Relaxed surfaces of GeGa2Se2Si (R3m)

Miller indices refer to the conventional cell with roughly a = 3.8 Å, c = 33.5 Å. A slab's termination, or an adsorbate's site, needn't be the most stable one. Unless it was free, the lattice is the bulk crystal's, which may come from another functional.

A (0001) slab (2 Ga, 1 Ge, 2 Se and 1 Si atoms), relaxed in r2SCAN+rVV10 with the first 2 atoms held:
6
Lattice="3.8311 0 0 -1.9156 3.3179 0 0 0 21.8016" pbc="T T F"
Si 1.916 1.106 10.471
Ge 0 2.212 11.295
Se 0 0 6.97
Ga 1.916 1.106 8.085
Ga 0 2.212 13.719
Se 0 0 14.832

A (11-20) slab (12 Ga, 6 Ge, 12 Se and 6 Si atoms), relaxed in r2SCAN+rVV10:
36
Lattice="6.6357 0 0 2.2119 11.1305 0 0 0 23.5178" pbc="T T F"
Si 2.444 5.245 6.465
Se 4.418 1.718 6.949
Se 4.387 9.322 6.871
Ga 2.474 2.993 7.311
Ge 7.032 5.934 7.363
Ga 6.368 8.279 7.454
Ga 5.466 2.675 8.85
Ge 3.189 5.989 8.76
Ga 3.306 8.427 8.819
Se 1.08 1.665 8.853
Si 5.432 5.069 8.897
Se 7.754 9.595 8.957
Si 2.153 5.116 10.74
Se 4.366 1.627 10.827
Ga 2.155 2.727 10.815
Ge 6.57 5.977 10.832
Se 4.409 9.5 10.773
Ga 6.628 8.415 10.853
Se 1.048 1.627 12.691
Ga 5.473 2.727 12.702
Ge 3.252 5.977 12.686
Ga 3.31 8.415 12.665
Se 7.727 9.5 12.744
Si 5.471 5.116 12.778
Si 2.115 5.069 14.62
Se 4.436 9.595 14.561
Se 4.398 1.665 14.665
Ga 2.149 2.675 14.668
Ga 6.623 8.427 14.699
Ge 6.507 5.989 14.758
Ga 3.05 8.279 16.064
Ga 5.792 2.993 16.206
Ge 3.714 5.934 16.154
Se 1.1 1.718 16.569
Se 7.705 9.322 16.647
Si 5.762 5.245 17.053

A (0 1 -1 14) slab (12 Ga, 6 Ge, 12 Se and 6 Si atoms), relaxed in r2SCAN+rVV10 with the first 24 atoms held:
36
Lattice="3.8311 0 0 0 19.0689 0 0 0 28.0699" pbc="T T F"
Se 0 2.072 10.843
Ga 1.916 3.62 11.103
Si 0 7.707 11.104
Ge 1.916 9.086 11.127
Ga 0 13.195 11.159
Se 1.916 14.742 11.417
Se 1.916 18.447 12.78
Ga 0 0.926 13.04
Si 1.916 5.013 13.041
Ge 0 6.392 13.064
Ga 1.916 10.501 13.095
Se 0 12.048 13.353
Se 0 15.753 14.717
Si 0 2.319 14.977
Ge 1.916 3.698 15.001
Ga 0 7.807 15.032
Ga 1.916 17.301 14.976
Se 1.916 9.354 15.29
Se 1.916 13.059 16.653
Ge 0 1.004 16.937
Ga 0 14.607 16.913
Si 1.916 18.694 16.914
Ga 1.916 5.113 16.969
Se 0 6.66 17.227
Se 0 7.688 7.178
Ga 1.916 9.056 7.945
Ge 0 12.186 8.839
Se 1.916 4.731 8.88
Ga 0 6.244 9.236
Si 1.916 10.867 9.447
Ga 0 2.532 18.827
Ge 1.916 17.207 18.841
Si 0 15.867 18.953
Se 1.916 4.034 19.195
Ga 1.916 19.045 20.383
Se 0 1.34 21.081

A (0 1 -1 11) slab (10 Ga, 5 Ge, 10 Se and 5 Si atoms), relaxed in r2SCAN+rVV10 with the first 10 atoms held:
30
Lattice="3.8311 0 0 1.9156 16.489 0 0 0 24.7352" pbc="T T F"
Ge 1.916 10.73 10.908
Si 3.831 9.358 11.046
Se 3.831 3.731 11.449
Ga 1.916 5.3 11.525
Ga 1.916 12.366 12.696
Se 3.831 13.934 12.77
Ge 3.831 8.282 13.147
Si 1.916 6.91 13.286
Se 1.916 1.283 13.689
Ga 3.831 2.852 13.765
Se 3.831 8.81 7.123
Ga 1.916 10.285 7.678
Se 1.916 2.291 8.17
Ge 3.831 13.562 8.283
Si 1.916 12.26 8.97
Se 1.916 6.144 9.2
Ga 3.831 1.64 9.348
Ga 3.831 7.689 9.356
Ga 3.831 14.846 10.363
Se 1.916 16.378 10.942
Ga 3.831 9.975 14.872
Se 1.916 11.481 15.04
Ge 1.916 5.582 15.323
Si 3.831 4.239 15.679
Si 1.916 1.447 16.19
Ga 1.916 7.541 16.72
Ga 3.831 15.633 16.806
Se 3.831 8.982 17.23
Ge 3.831 2.458 17.293
Se 1.916 14.334 17.284
